Relaxed surfaces of RbPaCu2S4 (C2/m)

Miller indices refer to the conventional cell with roughly a = 14.1 Å, b = 3.9 Å, c = 9.1 Å, beta = 131.7°. A slab's termination, or an adsorbate's site, needn't be the most stable one. Unless it was free, the lattice is the bulk crystal's, which may come from another functional.

A (001) slab (8 Cu, 4 Pa, 4 Rb and 16 S atoms), relaxed in r2SCAN:
32
Lattice="7.2305 0 0 -2.1775 7.6312 0 0 0 29.989" pbc="T T F"
Rb 2.017 6.754 8.287
S 1.561 0.416 9.867
S 0.457 4.287 9.876
S 5.196 1.477 10.249
S 4.104 5.306 10.276
Cu 3.209 0.916 11.383
Cu 2.116 4.73 11.395
Pa 0.214 2.124 11.45
Cu 4.443 3.324 11.518
Pa -0.892 5.936 11.514
Cu 3.363 7.158 11.57
S 2.465 2.764 12.657
S 1.379 6.586 12.689
S 7.173 0.009 13.093
S 6.076 3.773 13.074
Rb 4.469 1.281 14.988
Rb 3.365 5.081 15.001
S 1.758 2.589 16.915
S 0.661 6.353 16.896
S 5.369 3.597 17.332
S 4.277 7.406 17.3
Cu 2.293 6.834 18.419
Pa 1.495 0.426 18.475
Cu 3.39 3.037 18.471
Pa 0.389 4.237 18.539
Cu 5.718 1.631 18.595
Cu 4.625 5.445 18.606
S 3.73 1.055 19.713
S 2.637 4.884 19.74
S 0.146 2.075 20.113
S -0.958 5.946 20.122
Rb 3.639 7.238 21.702

A (001) slab (4 Cu, 2 Pa, 2 Rb and 8 S atoms), relaxed in r2SCAN with the first 6 atoms held:
16
Lattice="3.9679 0 0 1.984 6.953 0 0 0 28.0697" pbc="T T F"
Cu 3.968 3.325 11.401
Pa 1.984 0.775 11.472
Cu 1.984 5.179 11.544
S 1.984 3.119 12.681
S 1.984 6.883 13.075
Rb 3.968 4.639 14.995
Rb 1.984 3.765 8.314
S 3.968 1.64 9.797
S 3.968 5.374 10.216
S 1.984 2.473 16.799
S 1.984 6.215 17.194
Pa 3.968 1.637 18.433
Cu 1.984 4.198 18.39
Cu 3.968 6.009 18.47
S 3.968 3.99 19.599
S 1.984 0.804 19.956
